Relaxed structures from a DFT study of interstitial H in amorphous In-Ga-Zn oxide (In:Ga:Zn = 1:1:2)

They can include metastable forms and reference structures, such as a clean host or a free molecule. Learned potentials proposed many of the starting structures, and made any amorphous part.

A periodic cell (Ga18HIn18O90Zn36, charge +1), relaxed in r2SCAN:
163
Lattice="12.7268 0 0 0 12.7268 0 0 0 12.7268" pbc="T T T"
O 8.759 2.376 0.075
O 2.648 3.355 0.147
O 5.216 10.029 0.128
Zn 2.095 0.285 0.45
O 4.217 0.296 0.541
In 4.533 2.495 0.525
Zn 10.763 9.861 0.469
Ga 10.465 2.38 0.839
Zn 7.782 0.904 0.917
Ga 2.075 4.954 0.851
O 3.46 6.165 0.932
O 11.03 0.575 1
O 7.852 4.979 1.038
In 5.617 5.796 0.953
O 12.238 8.604 1.018
O 1.552 11.248 1.037
H 1.609 2.398 1.118
O 11.04 4.229 1.077
Ga 9.633 5.54 1.07
Zn 8.067 10.862 1.183
O 1.164 1.645 1.571
Zn 2.722 7.888 1.704
O 6.359 1.938 1.756
O 10.811 10.621 2.333
O 6.178 11.543 2.318
O 8.689 12.421 2.307
Zn 7.148 3.656 2.435
O 5.77 7.581 2.398
O 1.388 4.575 2.482
In 5.476 9.633 2.472
Ga 10.567 12.462 2.546
O 3.827 2.357 2.594
O 9.373 6.531 2.57
O 8.111 9.331 2.588
In 4.946 0.516 2.693
Ga 2.209 11.075 2.693
O 10.575 2.366 2.828
O 3.398 9.615 2.77
In 12.283 3.708 2.91
O 5.619 4.845 2.856
Zn 7.705 7.406 2.863
Zn 12.619 8.693 2.919
O 1.571 7.651 3.299
Zn 2.031 1.708 3.377
O 2.956 12.597 3.362
Ga 9.734 9.666 3.481
O 10.967 8.365 3.929
O 0.884 10.36 3.864
O 11.997 5.499 3.981
Zn 1.569 5.795 4.037
Ga 10.52 6.591 3.97
O 8.134 3.726 4.075
In 7.43 11.84 4.097
Ga 9.415 2.471 4.232
In 4.372 3.585 4.163
O 11.415 12.636 4.176
In 5.112 6.608 4.271
O 0.606 2.617 4.433
O 3.475 5.405 4.587
O 5.663 0.376 4.712
O 8.358 0.953 4.696
O 7.138 6.925 4.802
In 2.462 9.047 4.757
O 6.269 10.068 4.753
O 8.959 10.509 4.968
Ga 12.486 11.371 4.994
Zn 3.662 0.04 5.324
O 3.223 2.008 5.34
O 4.312 8.237 5.303
Zn 12.072 1.462 5.351
Zn 7.881 5.12 5.421
O 9.761 5.868 5.442
Zn 6.761 1.869 5.519
Zn 7.536 8.769 5.47
O 5.799 3.526 5.694
O 3.442 10.887 5.693
O 10.408 2.473 5.808
O 1.147 5.188 5.978
Zn 11.882 5.335 5.976
Ga 4.914 9.869 6.031
O 11.715 10.061 6.025
O 0.663 12.647 5.966
In 1.806 3.238 6.296
Zn 9.301 0.83 6.401
O 1.538 8.273 6.417
Zn 2.091 6.506 7.029
O 11.597 7.225 7.048
O 8.663 8.61 7.027
Ga 12.609 8.759 6.969
In 9.861 10.351 6.995
Zn 9.524 6.755 7.111
O 7.911 1.911 7.245
O 10.329 12.302 7.235
Zn 4.925 2.975 7.313
O 8.252 4.989 7.424
O 0.398 2.171 7.465
Zn 9.484 3.433 7.506
Ga 0.794 0.379 7.707
O 11.32 4.647 7.689
O 3.84 6.506 7.791
O 5.477 9.616 7.751
O 3.169 3.583 7.924
O 5.35 1.22 8.114
Zn 4.965 7.883 8.56
O 0.141 9.566 8.598
Ga 7.138 1.102 8.707
Ga 11.708 6.26 8.713
O 2.331 12.635 8.689
Ga 3.865 5.044 8.847
O 5.62 4.309 8.936
Ga 7.215 5.308 8.934
O 0.901 6.556 8.862
O 6.753 7.088 8.944
Zn 10.581 0.258 8.959
O 10.238 2.273 8.988
In 12.084 3.214 9.038
O 9.91 6.99 9.137
O 7.477 12.053 9.05
In 8.343 8.433 9.155
Zn 6.004 10.788 9.155
O 12.497 12.523 9.151
O 9.788 10.046 9.26
In 4.07 0.542 9.546
In 1.599 8.484 9.615
O 3.664 8.304 10.062
Zn 11.532 9.682 10.08
Ga 1.272 11.964 10.112
O 7.339 2.034 10.276
O 11.566 5.137 10.28
O 0.879 3.516 10.359
O 7.12 9.634 10.379
Zn 5.771 3.164 10.511
O 8.152 4.793 10.464
Zn 1.218 5.497 10.465
O 3.202 5.263 10.558
O 4.757 11.58 10.597
Zn 9.748 5.801 10.719
O 1.955 10.404 10.711
O 9.931 0.117 10.77
Zn 9.277 2.037 10.787
In 8.543 11.274 10.81
O 4.178 2.072 10.91
Zn 2.594 3.138 10.937
O 12.691 8.274 11.01
O 1.174 0.446 11.489
Zn 3.718 9.766 11.453
Zn 3.723 6.924 11.625
O 11.886 10.843 11.739
In 11.803 0.256 11.837
O 11.277 2.378 11.79
Zn 6.347 8.719 11.829
Zn 12.189 4.078 11.924
Zn 7.675 3.924 12.13
O 5.66 7.035 12.054
O 5.698 3.975 12.368
O 0.711 5.57 12.425
O 10.202 6.574 12.421
Zn 12.087 7.07 12.448
Ga 5.407 11.845 12.381
O 7.205 12.198 12.407
In 0.859 9.713 12.489
O 9.03 10.051 12.466
O 2.603 8.503 12.615

A periodic cell (Ga18HIn18O90Zn36, charge +1), relaxed in HSE06:
163
Lattice="12.7268 0 0 0 12.7268 0 0 0 12.7268" pbc="T T T"
O 8.764 2.376 0.085
O 5.212 10.034 0.118
O 2.664 3.362 0.158
Zn 2.09 0.274 0.448
O 4.233 0.306 0.532
In 4.536 2.494 0.53
Zn 10.758 9.854 0.462
Ga 2.07 4.954 0.85
Zn 7.778 0.901 0.911
Ga 10.463 2.385 0.853
In 5.602 5.788 0.948
O 3.453 6.163 0.928
O 11.035 0.583 1.024
O 7.859 4.983 1.037
O 12.246 8.609 1.014
O 1.566 11.235 1.039
H 1.635 2.395 1.117
O 11.037 4.229 1.087
Ga 9.637 5.54 1.074
Zn 8.062 10.857 1.182
O 1.202 1.64 1.569
Zn 2.729 7.895 1.698
O 6.361 1.935 1.755
O 10.791 10.613 2.324
O 6.172 11.531 2.328
O 8.685 12.412 2.31
Zn 7.151 3.665 2.433
O 5.758 7.594 2.399
O 1.363 4.588 2.473
In 5.471 9.636 2.506
Ga 10.558 12.444 2.546
O 3.854 2.363 2.594
O 9.371 6.524 2.574
O 8.105 9.324 2.591
In 4.957 0.519 2.68
Ga 2.216 11.076 2.696
O 10.573 2.393 2.839
O 5.623 4.855 2.842
O 3.403 9.62 2.773
In 12.269 3.734 2.924
Zn 7.697 7.401 2.854
Zn 12.618 8.689 2.917
O 1.577 7.661 3.297
O 2.976 12.595 3.344
Zn 2.046 1.722 3.378
Ga 9.724 9.663 3.476
O 10.96 8.368 3.918
O 0.891 10.37 3.869
O 11.984 5.509 3.991
Zn 1.589 5.799 4.026
Ga 10.512 6.598 3.972
O 8.124 3.709 4.088
In 7.428 11.833 4.091
Ga 9.408 2.46 4.236
In 4.382 3.589 4.157
O 11.409 12.616 4.17
In 5.111 6.619 4.256
O 0.593 2.631 4.421
O 3.498 5.406 4.559
O 5.666 0.367 4.693
O 8.356 0.937 4.691
O 7.123 6.925 4.795
In 2.461 9.05 4.751
O 6.265 10.072 4.761
O 8.95 10.5 4.963
Ga 12.485 11.366 5
Zn 3.677 0.036 5.294
Zn 12.072 1.457 5.315
O 3.196 2.015 5.304
O 4.309 8.245 5.281
Zn 7.894 5.128 5.417
O 9.752 5.891 5.444
Zn 6.764 1.852 5.521
Zn 7.53 8.765 5.472
O 5.78 3.491 5.688
O 3.439 10.885 5.687
O 10.402 2.45 5.806
O 1.17 5.188 5.968
Zn 11.908 5.361 5.982
Ga 4.904 9.867 6.03
O 11.715 10.062 6.038
O 0.637 12.653 5.974
In 1.812 3.242 6.285
Zn 9.298 0.822 6.396
O 1.53 8.275 6.393
Zn 2.088 6.52 7.035
O 8.66 8.615 7.031
Ga 12.616 8.761 6.973
In 9.858 10.337 6.989
Zn 9.53 6.754 7.12
O 11.605 7.228 7.053
O 7.908 1.892 7.252
Zn 4.938 2.979 7.331
O 10.268 12.276 7.261
O 8.253 4.977 7.429
O 0.434 2.184 7.474
Zn 9.483 3.417 7.513
Ga 0.809 0.392 7.706
O 11.336 4.654 7.685
O 5.463 9.623 7.748
O 3.838 6.513 7.797
O 3.177 3.602 7.897
O 5.352 1.223 8.138
Zn 4.966 7.887 8.563
O 0.152 9.551 8.602
Ga 7.14 1.098 8.72
Ga 11.711 6.261 8.712
O 2.332 12.655 8.709
Ga 3.868 5.048 8.838
O 5.621 4.319 8.943
Ga 7.221 5.31 8.939
O 0.898 6.571 8.868
O 6.764 7.088 8.938
Zn 10.6 0.256 8.963
O 10.268 2.273 8.991
In 12.099 3.222 9.016
O 9.914 6.996 9.135
O 7.467 12.055 9.081
O 12.506 12.511 9.124
In 8.346 8.431 9.151
Zn 6.005 10.78 9.163
O 9.784 10.03 9.261
In 4.07 0.545 9.554
In 1.592 8.487 9.639
O 3.648 8.306 10.066
Zn 11.535 9.685 10.076
Ga 1.26 11.969 10.111
O 7.355 2.051 10.271
O 11.572 5.138 10.271
O 0.872 3.504 10.354
O 7.127 9.617 10.375
Zn 5.768 3.159 10.511
O 8.152 4.809 10.472
O 3.191 5.263 10.541
Zn 1.201 5.486 10.456
O 4.755 11.594 10.593
Zn 9.755 5.811 10.718
O 1.941 10.411 10.713
O 9.935 0.101 10.774
Zn 9.292 2.022 10.795
In 8.543 11.264 10.809
O 4.169 2.077 10.898
Zn 2.602 3.174 10.949
O 12.694 8.28 11.016
O 1.135 0.422 11.502
Zn 3.701 9.767 11.463
Zn 3.725 6.924 11.622
O 11.881 10.841 11.746
O 11.272 2.365 11.812
Zn 6.351 8.724 11.844
In 11.784 0.246 11.863
Zn 12.186 4.063 11.912
Zn 7.677 3.927 12.135
O 5.656 7.037 12.072
O 5.699 3.964 12.377
O 0.709 5.557 12.421
O 10.212 6.565 12.426
Ga 5.409 11.844 12.373
O 7.202 12.192 12.406
Zn 12.097 7.069 12.452
In 0.852 9.721 12.49
O 9.021 10.051 12.462
O 2.584 8.507 12.612

A periodic cell (Ga18HIn18O90Zn36, charge +1), relaxed in r2SCAN:
163
Lattice="12.7268 0 0 0 12.7268 0 0 0 12.7268" pbc="T T T"
O 8.76 2.373 0.081
O 2.66 3.3 0.115
O 5.201 10.049 0.12
O 4.204 0.325 0.537
Zn 2.089 0.441 0.458
In 4.536 2.517 0.525
Zn 10.747 9.848 0.462
Ga 10.462 2.401 0.843
Ga 2.081 4.872 0.841
Zn 7.752 0.917 0.903
In 5.6 5.804 0.945
O 3.439 6.138 0.908
O 7.861 4.989 1.032
O 12.241 8.621 1.017
O 1.551 11.336 1.006
O 11.154 0.608 1.053
O 11.043 4.244 1.069
Ga 9.641 5.559 1.064
Zn 8.039 10.868 1.178
O 0.979 1.537 1.725
Zn 2.69 7.856 1.691
H 0.158 1.018 1.78
O 6.346 1.957 1.76
O 10.795 10.624 2.323
O 6.176 11.549 2.317
O 8.685 12.443 2.274
Zn 7.153 3.677 2.43
O 5.759 7.593 2.39
O 1.411 4.58 2.497
In 5.446 9.644 2.453
Ga 10.542 12.455 2.546
O 3.795 2.364 2.589
O 9.367 6.546 2.565
O 8.103 9.341 2.585
In 4.937 0.528 2.688
O 3.375 9.635 2.749
Ga 2.202 11.107 2.658
O 10.578 2.394 2.823
O 5.613 4.852 2.842
In 12.305 3.723 2.9
Zn 7.694 7.418 2.855
Zn 12.615 8.703 2.92
O 1.565 7.66 3.298
Zn 2.033 1.732 3.41
O 2.969 12.602 3.366
Ga 9.725 9.667 3.477
O 0.88 10.385 3.842
O 10.963 8.374 3.927
O 11.996 5.512 3.974
Zn 1.576 5.809 4.04
Ga 10.516 6.598 3.963
O 8.128 3.731 4.076
In 7.422 11.846 4.094
Ga 9.419 2.484 4.228
In 4.366 3.594 4.152
O 11.419 12.654 4.158
In 5.106 6.621 4.265
O 0.597 2.654 4.461
O 3.479 5.414 4.591
O 5.667 0.391 4.703
O 8.365 0.956 4.679
In 2.457 9.077 4.74
O 7.131 6.933 4.796
O 6.267 10.079 4.758
O 8.962 10.529 4.96
Ga 12.483 11.384 4.983
Zn 3.67 0.049 5.322
O 3.216 2.016 5.334
O 4.303 8.254 5.286
Zn 12.073 1.479 5.36
Zn 7.876 5.13 5.419
O 9.754 5.878 5.435
Zn 6.767 1.884 5.503
Zn 7.525 8.774 5.471
O 5.798 3.538 5.68
O 3.441 10.902 5.703
O 10.404 2.48 5.806
O 1.152 5.21 5.982
Zn 11.89 5.35 5.968
Ga 4.908 9.875 6.031
O 11.714 10.073 6.016
O 0.647 12.657 5.971
In 1.805 3.255 6.3
Zn 9.303 0.831 6.385
O 1.538 8.293 6.401
Zn 2.095 6.533 7.027
O 11.599 7.235 7.042
O 8.662 8.618 7.02
Ga 12.609 8.772 6.962
In 9.86 10.358 6.988
Zn 9.529 6.762 7.106
O 7.917 1.92 7.23
O 10.325 12.309 7.235
Zn 4.933 2.993 7.303
O 8.251 4.998 7.421
O 0.394 2.179 7.463
Zn 9.481 3.44 7.495
Ga 0.781 0.386 7.712
O 11.317 4.661 7.677
O 5.475 9.616 7.749
O 3.844 6.516 7.788
O 3.174 3.59 7.917
O 5.36 1.225 8.076
Zn 4.961 7.889 8.57
O 0.132 9.573 8.595
Ga 7.141 1.114 8.691
Ga 11.711 6.269 8.709
O 2.322 12.654 8.692
Ga 3.866 5.051 8.843
O 5.625 4.318 8.926
Ga 7.22 5.316 8.935
O 0.9 6.569 8.868
O 6.754 7.096 8.949
Zn 10.572 0.27 8.956
O 10.235 2.282 8.983
In 12.078 3.228 9.025
O 7.47 12.063 9.043
O 9.914 7.003 9.133
Zn 5.999 10.793 9.147
In 8.343 8.442 9.151
O 12.491 12.54 9.169
O 9.783 10.059 9.257
In 4.084 0.546 9.508
In 1.588 8.5 9.626
O 3.653 8.315 10.067
Zn 11.527 9.692 10.079
Ga 1.28 12.002 10.131
O 7.34 2.048 10.26
O 0.877 3.517 10.342
O 11.564 5.139 10.273
O 7.112 9.641 10.372
Zn 5.766 3.174 10.504
O 8.165 4.804 10.462
O 3.206 5.269 10.549
Zn 1.23 5.493 10.461
O 4.748 11.589 10.581
Zn 9.757 5.821 10.722
O 1.946 10.43 10.716
O 9.909 0.129 10.77
Zn 9.27 2.057 10.778
In 8.527 11.282 10.804
O 4.186 2.067 10.874
Zn 2.578 3.095 10.924
O 12.69 8.298 11.02
O 1.154 0.495 11.498
Zn 3.703 9.772 11.459
Zn 3.704 6.921 11.625
O 11.866 10.856 11.742
In 11.78 0.261 11.813
O 11.261 2.38 11.793
Zn 6.332 8.733 11.821
Zn 12.197 4.072 11.914
Zn 7.682 3.938 12.126
O 5.644 7.052 12.055
O 5.71 3.985 12.357
O 0.719 5.55 12.426
O 10.22 6.597 12.421
Ga 5.381 11.867 12.364
O 7.181 12.212 12.396
Zn 12.117 7.072 12.451
In 0.855 9.759 12.503
O 9.014 10.065 12.466
O 2.583 8.517 12.622

A periodic cell (Ga18HIn18O90Zn36, charge +1), relaxed in HSE06:
163
Lattice="12.7268 0 0 0 12.7268 0 0 0 12.7268" pbc="T T T"
O 8.766 2.374 0.093
O 2.683 3.323 0.123
O 5.202 10.051 0.114
Zn 2.09 0.405 0.449
O 4.218 0.33 0.528
In 4.536 2.515 0.531
Zn 10.748 9.845 0.455
Ga 2.072 4.878 0.846
Zn 7.748 0.917 0.9
Ga 10.463 2.406 0.859
In 5.582 5.795 0.939
O 3.431 6.139 0.912
O 7.867 4.993 1.034
O 12.25 8.624 1.013
O 1.575 11.302 1.006
O 11.167 0.618 1.077
O 11.039 4.244 1.087
Ga 9.643 5.559 1.071
Zn 8.045 10.869 1.176
O 1.01 1.502 1.718
Zn 2.7 7.867 1.686
H 0.168 1.027 1.765
O 6.344 1.953 1.759
O 10.778 10.621 2.312
O 6.172 11.541 2.325
O 8.685 12.439 2.277
Zn 7.153 3.686 2.43
O 5.749 7.605 2.39
O 1.379 4.591 2.488
In 5.445 9.647 2.467
Ga 10.54 12.445 2.546
O 3.817 2.367 2.591
O 9.367 6.545 2.568
O 8.099 9.338 2.585
In 4.947 0.53 2.679
Ga 2.211 11.103 2.663
O 10.576 2.412 2.837
O 5.614 4.861 2.83
Zn 7.688 7.417 2.846
O 3.385 9.636 2.753
In 12.28 3.756 2.922
Zn 12.616 8.7 2.917
O 1.572 7.672 3.297
O 2.989 12.598 3.347
Zn 2.038 1.746 3.398
Ga 9.717 9.67 3.471
O 0.888 10.393 3.847
O 10.957 8.382 3.916
O 11.982 5.53 3.987
Zn 1.596 5.813 4.028
Ga 10.506 6.612 3.969
In 4.373 3.598 4.147
O 8.122 3.718 4.085
In 7.418 11.838 4.09
Ga 9.407 2.471 4.232
O 11.414 12.634 4.156
In 5.105 6.634 4.251
O 0.58 2.666 4.448
O 3.501 5.416 4.561
O 5.666 0.38 4.687
O 8.358 0.941 4.675
In 2.459 9.078 4.736
O 7.117 6.934 4.787
O 6.266 10.084 4.768
O 8.954 10.522 4.953
Ga 12.485 11.379 4.989
Zn 3.676 0.045 5.293
Zn 12.071 1.473 5.329
O 3.187 2.025 5.302
O 4.302 8.261 5.269
Zn 7.889 5.139 5.413
O 9.745 5.904 5.438
Zn 6.764 1.862 5.51
Zn 7.519 8.77 5.473
O 5.778 3.501 5.673
O 3.435 10.896 5.694
O 10.395 2.457 5.805
O 1.174 5.21 5.971
Zn 11.915 5.38 5.976
Ga 4.9 9.876 6.029
O 11.716 10.075 6.029
O 0.626 12.662 5.977
In 1.808 3.259 6.288
Zn 9.294 0.822 6.382
O 1.529 8.294 6.379
Zn 2.093 6.546 7.031
O 11.606 7.24 7.047
O 8.66 8.625 7.024
Ga 12.617 8.774 6.967
In 9.858 10.345 6.98
Zn 9.532 6.76 7.118
O 7.911 1.901 7.24
Zn 4.941 2.994 7.319
O 10.264 12.284 7.261
O 8.252 4.988 7.426
O 0.427 2.19 7.47
Zn 9.477 3.424 7.504
Ga 0.799 0.399 7.71
O 11.332 4.669 7.676
O 5.46 9.627 7.746
O 3.843 6.525 7.791
O 3.181 3.611 7.891
O 5.359 1.227 8.107
Zn 4.963 7.896 8.569
O 0.144 9.559 8.599
Ga 7.141 1.109 8.708
Ga 11.714 6.273 8.708
O 2.324 12.669 8.709
Ga 3.869 5.057 8.831
O 5.625 4.329 8.934
Ga 7.225 5.319 8.939
O 0.897 6.584 8.87
O 6.766 7.098 8.943
Zn 10.592 0.268 8.96
O 10.264 2.283 8.987
In 12.093 3.237 9.004
O 9.917 7.008 9.132
In 8.346 8.441 9.146
O 7.46 12.066 9.075
O 12.5 12.526 9.139
Zn 6 10.787 9.156
O 9.778 10.042 9.258
In 4.079 0.55 9.523
In 1.583 8.501 9.644
O 3.64 8.316 10.069
Zn 11.53 9.694 10.074
Ga 1.266 11.999 10.126
O 7.356 2.063 10.258
O 0.869 3.504 10.339
O 11.575 5.144 10.265
O 7.12 9.626 10.37
Zn 5.767 3.169 10.504
O 8.164 4.818 10.469
O 3.191 5.27 10.53
Zn 1.206 5.485 10.453
O 4.745 11.601 10.582
Zn 9.765 5.826 10.719
O 1.933 10.432 10.715
O 9.919 0.114 10.775
Zn 9.286 2.042 10.787
In 8.53 11.273 10.803
O 4.179 2.075 10.866
Zn 2.597 3.154 10.933
O 12.693 8.3 11.024
O 1.119 0.462 11.507
Zn 3.687 9.774 11.465
Zn 3.705 6.921 11.621
O 11.867 10.854 11.746
In 11.765 0.252 11.841
O 11.256 2.368 11.816
Zn 6.335 8.732 11.831
Zn 12.2 4.054 11.904
Zn 7.684 3.942 12.133
O 5.638 7.05 12.07
O 5.711 3.974 12.368
O 0.716 5.539 12.424
O 10.226 6.583 12.426
Ga 5.386 11.863 12.359
O 7.181 12.207 12.398
Zn 12.122 7.07 12.455
In 0.85 9.756 12.498
O 9.012 10.068 12.459
O 2.571 8.517 12.616

A periodic cell (Ga18HIn18O90Zn36, charge +1), relaxed in r2SCAN:
163
Lattice="12.7268 0 0 0 12.7268 0 0 0 12.7268" pbc="T T T"
O 8.793 2.357 0.05
O 5.317 10.02 0.128
O 2.645 3.358 0.184
Zn 10.568 9.663 0.44
In 4.537 2.449 0.501
O 4.463 0.306 0.575
Zn 0.827 0.42 0.848
Ga 10.516 2.381 0.787
Ga 2.138 5.023 0.808
O 3.52 6.253 0.785
Zn 7.777 0.922 0.891
In 5.679 5.822 0.938
O 11.327 0.576 0.973
O 11.088 4.235 1.008
O 7.891 4.972 1.022
Ga 9.67 5.542 1.043
O 12.162 8.561 1.016
H 1.627 2.585 1.172
Zn 8.063 10.873 1.216
O 1.226 11.338 1.189
O 0.97 2.08 1.746
Zn 2.695 7.911 1.685
O 6.412 1.973 1.781
O 10.775 10.583 2.241
O 8.778 12.459 2.203
In 5.441 9.642 2.341
Zn 7.175 3.671 2.432
O 5.792 7.606 2.399
O 6.274 11.509 2.356
O 1.455 4.732 2.455
O 9.404 6.531 2.545
Ga 10.633 12.429 2.469
O 3.845 2.365 2.588
O 8.153 9.32 2.627
In 4.993 0.509 2.661
O 3.396 9.707 2.746
Ga 2.192 11.134 2.688
O 10.625 2.36 2.752
In 12.405 3.692 2.832
O 5.645 4.877 2.832
Zn 7.734 7.415 2.87
Zn 12.639 8.71 2.897
O 1.603 7.689 3.296
O 2.947 12.65 3.354
Zn 2.11 1.756 3.471
Ga 9.777 9.66 3.492
Ga 10.563 6.576 3.937
O 11.009 8.357 3.932
O 0.905 10.372 3.898
O 12.015 5.455 3.955
In 4.405 3.615 4.132
O 8.173 3.721 4.064
Zn 1.603 5.84 4.061
In 7.466 11.819 4.115
O 11.509 12.63 4.087
Ga 9.465 2.466 4.155
In 5.125 6.635 4.256
O 0.642 2.653 4.475
O 8.386 0.956 4.612
O 3.509 5.422 4.592
O 5.688 0.389 4.68
O 7.152 6.903 4.791
In 2.482 9.093 4.752
O 6.343 10.112 4.869
O 9.051 10.577 4.946
Ga 12.5 11.373 5.019
Zn 3.731 0.063 5.317
Zn 12.099 1.459 5.331
O 4.334 8.279 5.258
Zn 6.803 1.895 5.446
O 3.258 2.033 5.358
Zn 7.914 5.116 5.402
O 9.791 5.873 5.415
Zn 7.516 8.726 5.478
O 5.82 3.529 5.668
O 3.467 10.926 5.704
O 10.427 2.452 5.754
Zn 11.908 5.318 5.948
O 1.174 5.217 5.984
Ga 4.926 9.888 6.043
O 11.73 10.053 6.034
O 0.621 12.658 6.032
Zn 9.304 0.807 6.318
In 1.801 3.251 6.313
O 1.567 8.293 6.41
O 11.632 7.222 7.049
O 8.685 8.586 6.989
Ga 12.639 8.76 6.975
In 9.865 10.339 6.976
Zn 2.093 6.535 7.058
Zn 9.575 6.744 7.089
O 7.915 1.866 7.191
Zn 4.896 2.914 7.238
O 10.349 12.297 7.163
Zn 9.52 3.418 7.435
O 8.288 4.96 7.393
O 0.399 2.187 7.505
O 11.349 4.647 7.667
Ga 0.75 0.394 7.776
O 3.845 6.504 7.806
O 5.413 9.573 7.771
O 3.178 3.563 7.909
O 5.314 1.175 8.06
Ga 7.109 1.066 8.641
Zn 4.963 7.861 8.6
O 0.145 9.563 8.609
Ga 11.734 6.254 8.707
O 2.273 0.002 8.815
Ga 3.904 5.008 8.81
Zn 10.508 0.302 8.86
O 10.226 2.288 8.944
O 5.645 4.263 8.894
Ga 7.241 5.25 8.897
O 0.92 6.578 8.89
O 6.752 7.023 8.903
O 7.417 12.013 8.979
In 12.075 3.229 9.057
O 9.917 6.985 9.119
In 8.314 8.393 9.101
Zn 5.945 10.752 9.147
O 9.758 10.029 9.227
O 12.432 12.55 9.231
In 4.103 0.522 9.56
In 1.591 8.522 9.69
Zn 11.494 9.636 10.046
O 3.653 8.295 10.14
O 7.286 1.999 10.216
Ga 1.251 12.054 10.235
O 11.553 5.123 10.262
O 7.084 9.585 10.302
O 0.89 3.53 10.373
O 8.184 4.721 10.434
Zn 5.758 3.164 10.501
O 3.285 5.232 10.541
Zn 1.306 5.501 10.453
O 9.737 0.12 10.637
O 4.758 11.555 10.611
Zn 9.203 2.112 10.714
Zn 9.74 5.798 10.699
In 8.468 11.201 10.743
O 1.901 10.462 10.776
O 4.169 2.066 10.91
Zn 2.586 3.11 10.969
O 12.668 8.296 11.023
Zn 3.965 6.874 11.53
Zn 3.72 9.758 11.549
In 11.552 0.189 11.613
O 0.919 0.45 11.638
O 11.218 2.372 11.7
O 11.632 10.768 11.757
Zn 12.197 4.081 11.892
Zn 6.768 8.781 12.033
Zn 7.675 3.916 12.134
O 5.854 7.126 12.091
O 5.7 3.97 12.361
O 0.751 5.585 12.381
O 10.205 6.594 12.391
Zn 12.115 7.047 12.434
Ga 5.485 11.843 12.358
O 7.292 12.176 12.373
In 0.727 9.796 12.526
O 8.746 9.794 12.457
O 2.512 8.716 12.725
